Relaxed structures from a DFT study of one Pt atom on free-standing graphene with a divacancy rebuilt as three pentagons and three heptagons

They can include metastable forms and reference structures, such as a clean host or a free molecule. Learned potentials proposed many of the starting structures, and made any amorphous part.

A slab (C70Pt, net moment 1 μB), relaxed in r2SCAN+rVV10:
71
Lattice="14.7285 0 0 -7.3642 12.7552 0 0 0 14" pbc="T T F"
C 1.528 0.022 5.992
C 3.767 0.695 5.982
C 6.217 0.704 5.987
C 8.705 0.71 5.994
C 11.253 0.722 6.004
C 2.433 1.201 5.983
C -0.745 1.326 6.01
C 4.968 1.403 5.983
C 7.449 1.411 5.99
C 9.952 1.418 5.998
C 12.466 1.508 6.009
C -0.175 2.714 6.003
C 2.363 2.656 5.99
C 4.907 2.807 5.986
C 7.39 2.831 5.992
C 9.845 2.844 5.999
C 12.244 2.91 6.005
C 1.12 3.373 5.998
C 3.615 3.427 5.989
C 6.135 3.525 5.99
C -1.279 3.607 6.003
C 8.603 3.55 5.996
C 11.028 3.599 6.002
C 1.162 4.847 5.997
C 3.626 4.862 5.99
C 6.122 4.94 5.993
C -1.269 5.004 6.001
C 8.58 4.983 5.999
C 11.01 5.03 6.002
C 2.397 5.571 5.993
C 4.862 5.598 5.991
C -2.5 5.735 6.002
C -0.023 5.651 5.999
C 7.348 5.673 5.998
C 9.78 5.743 6.002
C 2.418 7.012 5.992
C 4.867 7.019 5.991
C -0.015 7.078 5.998
C 7.341 7.103 6.002
C -2.504 7.158 6.002
C 9.762 7.181 6.004
C 3.644 7.724 5.991
C 6.096 7.746 5.996
C -1.245 7.816 6
C 1.215 7.771 5.996
C -3.74 7.895 6.005
C 8.525 7.905 6.008
C 6.09 9.15 6.004
C -1.228 9.228 5.998
C 1.238 9.203 5.996
C 3.66 9.155 5.996
C -3.75 9.332 6.004
C 8.482 9.377 6.02
C 4.876 9.849 6.005
C -2.46 9.949 5.998
C 0.024 9.922 5.995
C 2.479 9.91 5.999
C 7.195 10.014 6.039
C -5.003 10.11 6.008
C 5.073 11.243 6.037
C 0.083 11.343 5.992
C 2.582 11.337 5.999
C -2.396 11.352 5.991
C -4.928 11.558 5.999
C 1.336 12.045 5.993
C 3.875 12.033 6.011
C -3.6 12.06 5.989
C -1.149 12.05 5.989
C 0.023 0.033 6.093
C 6.61 11.457 6.154
Pt 6.933 12.164 8.018

A slab (C70Pt, net moment 1 μB), relaxed in r2SCAN+rVV10:
71
Lattice="14.7285 0 0 -7.3642 12.7552 0 0 0 14" pbc="T T F"
C 1.527 0.02 6.015
C 3.77 0.698 6.012
C 6.223 0.706 6.011
C 8.713 0.711 6.011
C 11.263 0.726 6.011
C 2.444 1.209 6.009
C -0.74 1.336 5.994
C 4.974 1.406 6.01
C 7.457 1.414 6.01
C 9.962 1.421 6.007
C 12.48 1.513 6
C -0.171 2.711 5.983
C 2.367 2.659 6.003
C 4.911 2.809 6.006
C 7.397 2.833 6.005
C 9.852 2.847 5.998
C 12.25 2.915 5.987
C 1.124 3.377 5.992
C 3.623 3.432 6.002
C 6.144 3.529 6.003
C -1.275 3.612 5.979
C 8.612 3.554 5.999
C 11.035 3.603 5.989
C 1.167 4.847 5.99
C 3.633 4.864 5.997
C 6.129 4.941 5.999
C -1.263 5.007 5.98
C 8.587 4.984 5.995
C 11.016 5.032 5.986
C 2.403 5.574 5.993
C 4.87 5.602 5.996
C -2.493 5.739 5.983
C -0.016 5.656 5.985
C 7.357 5.676 5.998
C 9.788 5.746 5.99
C 2.423 7.013 5.995
C 4.873 7.02 5.995
C -0.009 7.078 5.991
C 7.349 7.104 6
C -2.497 7.159 5.989
C 9.769 7.182 5.992
C 3.652 7.727 5.996
C 6.104 7.75 5.999
C -1.237 7.818 5.993
C 1.223 7.774 5.996
C -3.731 7.896 5.993
C 8.533 7.907 5.999
C -1.221 9.229 6
C 1.245 9.203 6.004
C 3.667 9.155 6.002
C 6.097 9.15 6.009
C -3.742 9.331 6.001
C 8.49 9.375 6.012
C 0.031 9.925 6.006
C 2.487 9.912 6.009
C 4.885 9.852 6.01
C -2.454 9.951 6.004
C 7.206 10.017 6.04
C -4.995 10.109 6.007
C 5.081 11.241 6.044
C 0.09 11.344 6.01
C 2.589 11.338 6.015
C -2.391 11.353 6.01
C -4.921 11.553 6.014
C 1.344 12.048 6.012
C 3.886 12.037 6.025
C -3.596 12.061 6.013
C -1.143 12.053 6.011
C 0.022 0.04 6.096
C 6.623 11.455 6.157
Pt 7.077 12.09 8.021

A slab (C70Pt), relaxed in r2SCAN+rVV10:
71
Lattice="14.7285 0 0 -7.3642 12.7552 0 0 0 14" pbc="T T F"
C 1.508 0.003 5.998
C 3.748 0.695 6.017
C 6.198 0.705 6.042
C 2.421 1.203 6.03
C 4.952 1.407 6.041
C -2.412 11.348 6.042
C -4.942 11.551 6.032
C -3.616 12.06 6.019
C -1.166 12.05 6.042
C 0.045 0.003 6.069
C 8.682 0.709 6.06
C 11.219 0.718 6.089
C 7.429 1.413 6.06
C 9.927 1.419 6.083
C 12.427 1.506 6.143
C 2.353 2.649 6.099
C 4.891 2.806 6.075
C 7.373 2.833 6.086
C 9.828 2.844 6.113
C 3.6 3.426 6.102
C 6.122 3.528 6.097
C 8.588 3.553 6.112
C 3.613 4.862 6.133
C 6.108 4.94 6.132
C 8.565 4.983 6.14
C 2.385 5.574 6.147
C 4.848 5.6 6.142
C 2.405 7.012 6.142
C 3.632 7.727 6.148
C -1.255 7.816 6.137
C 1.202 7.773 6.131
C -3.752 7.894 6.143
C -1.242 9.227 6.098
C 1.224 9.202 6.102
C 3.65 9.158 6.135
C -3.763 9.33 6.108
C -2.473 9.949 6.079
C 0.009 9.923 6.082
C 2.464 9.912 6.099
C -5.01 10.109 6.104
C 0.065 11.342 6.057
C 2.563 11.337 6.075
C 5.063 11.251 6.135
C 1.318 12.046 6.057
C 3.855 12.038 6.084
C -0.182 2.73 6.232
C 12.228 2.901 6.175
C 1.105 3.373 6.173
C -1.287 3.601 6.218
C 11.013 3.599 6.153
C 1.147 4.847 6.168
C -1.282 5.004 6.198
C 10.995 5.029 6.166
C -0.037 5.649 6.18
C -2.511 5.735 6.177
C 7.334 5.675 6.151
C 9.769 5.744 6.155
C 4.853 7.02 6.161
C -0.029 7.08 6.15
C 7.327 7.106 6.177
C -2.517 7.155 6.154
C 9.748 7.182 6.156
C 6.082 7.751 6.186
C 8.511 7.908 6.17
C 6.077 9.155 6.205
C 8.466 9.383 6.175
C 4.864 9.854 6.158
C 7.182 10.025 6.228
C 13.96 1.284 6.253
C 6.593 11.475 6.254
Pt 6.636 12.746 8.002

A slab (C70Pt), relaxed in r2SCAN+rVV10:
71
Lattice="14.7285 0 0 -7.3642 12.7552 0 0 0 14" pbc="T T F"
C 12.179 2.98 5.885
C -1.309 3.696 5.887
C 10.96 3.613 5.974
C 11 5.019 6.04
C -1.247 5.068 5.975
C -2.484 5.737 6.039
C 12.364 1.625 6.131
C -0.227 2.858 6.133
C 9.79 2.838 6.199
C 0.01 5.693 6.201
C 13.827 1.555 6.27
C 9.787 5.663 6.297
C -2.435 7.11 6.294
C 11.203 0.778 6.388
C 9.893 1.426 6.357
C 1.084 3.439 6.394
C 8.545 3.51 6.358
C 1.18 4.897 6.363
C 8.555 4.925 6.405
C 0.051 7.108 6.356
C -1.179 7.807 6.4
C 7.325 2.787 6.545
C 1.286 7.803 6.543
C 8.65 0.705 6.555
C 7.369 1.374 6.624
C 2.426 5.615 6.562
C 7.334 5.601 6.635
C 9.84 7.036 6.563
C 2.488 7.058 6.626
C -3.65 7.751 6.56
C -1.154 9.203 6.628
C 1.325 9.225 6.647
C 2.308 2.702 6.698
C 3.573 3.437 6.713
C 6.074 3.466 6.653
C 3.628 4.88 6.668
C 6.096 4.885 6.677
C 4.874 5.6 6.744
C 0.084 9.917 6.669
C 0.076 11.333 6.735
C 2.598 11.378 6.704
C 1.321 12.053 6.658
C 3.865 12.108 6.691
C 6.13 0.658 6.807
C 4.825 2.744 6.761
C 3.727 7.775 6.809
C -2.386 9.87 6.847
C 2.573 9.947 6.756
C -1.188 12.005 6.848
C 4.839 1.325 6.887
C 4.925 7.03 6.855
C 7.373 7.002 6.853
C 8.632 7.672 6.898
C -3.596 9.116 6.894
C 3.795 9.226 6.886
C 14.402 0.553 6.956
C 2.297 1.285 7.038
C 6.172 7.732 7.007
C -2.417 11.274 7.003
C 5.097 11.409 7.04
C 3.598 0.608 7.124
C 5.035 9.944 7.124
C 8.699 8.995 7.31
C 6.243 9.148 7.276
C -4.772 9.72 7.313
C -3.678 11.92 7.281
C 1.07 0.567 7.416
C 6.327 12.109 7.422
C 7.519 9.686 7.614
C -4.779 11.086 7.626
Pt 8.07 11.53 8.115

A slab (C70Pt, net moment 0.8 μB), relaxed in r2SCAN+rVV10:
71
Lattice="14.7285 0 0 -7.3642 12.7552 0 0 0 14" pbc="T T F"
Pt 7.013 10.962 5.93
C 7.205 10.04 7.808
C 6.609 11.495 7.832
C 6.074 9.147 7.939
C 1.496 0.013 8.024
C 0.018 0.057 7.991
C 3.754 0.699 8.048
C 6.21 0.706 8.045
C 8.702 0.71 8.035
C 11.253 0.722 8.019
C 2.433 1.21 8.039
C -0.733 1.305 8.026
C 4.964 1.405 8.042
C 7.446 1.412 8.032
C 9.952 1.417 8.022
C 12.473 1.498 8.016
C -0.17 2.713 8.039
C 2.362 2.655 8.035
C 4.905 2.808 8.028
C 7.39 2.832 8.016
C 9.847 2.843 8.015
C 12.25 2.9 8.023
C 1.116 3.376 8.039
C 3.616 3.43 8.029
C 6.136 3.528 8.014
C -1.275 3.6 8.037
C 8.606 3.551 8.009
C 11.032 3.593 8.019
C 1.16 4.847 8.045
C 3.625 4.863 8.028
C 6.121 4.941 7.999
C -1.266 5.001 8.043
C 8.584 4.982 7.999
C 11.014 5.022 8.022
C 2.395 5.573 8.041
C 4.861 5.601 8.012
C -2.495 5.73 8.037
C 7.35 5.68 7.985
C 9.784 5.737 8.009
C 4.863 7.022 8.011
C 7.343 7.101 7.965
C -2.499 7.152 8.045
C 9.768 7.175 8.01
C 3.642 7.727 8.041
C 6.092 7.754 7.969
C -3.737 7.889 8.033
C 8.533 7.902 7.979
C -3.746 9.323 8.045
C 8.509 9.36 7.964
C 4.877 9.85 8.03
C -5.005 10.096 8.021
C 5.069 11.252 8.004
C -4.946 11.558 8.03
C 3.874 12.031 8.029
C -0.024 5.651 8.052
C 2.414 7.011 8.051
C -0.017 7.076 8.061
C -1.246 7.813 8.06
C 1.213 7.771 8.065
C -1.231 9.228 8.066
C 1.234 9.201 8.07
C 3.657 9.154 8.058
C -2.463 9.948 8.061
C 0.019 9.922 8.069
C 2.475 9.908 8.067
C 0.075 11.342 8.063
C 2.575 11.334 8.054
C -2.407 11.353 8.06
C 1.331 12.043 8.053
C -3.62 12.06 8.05
C -1.16 12.05 8.058
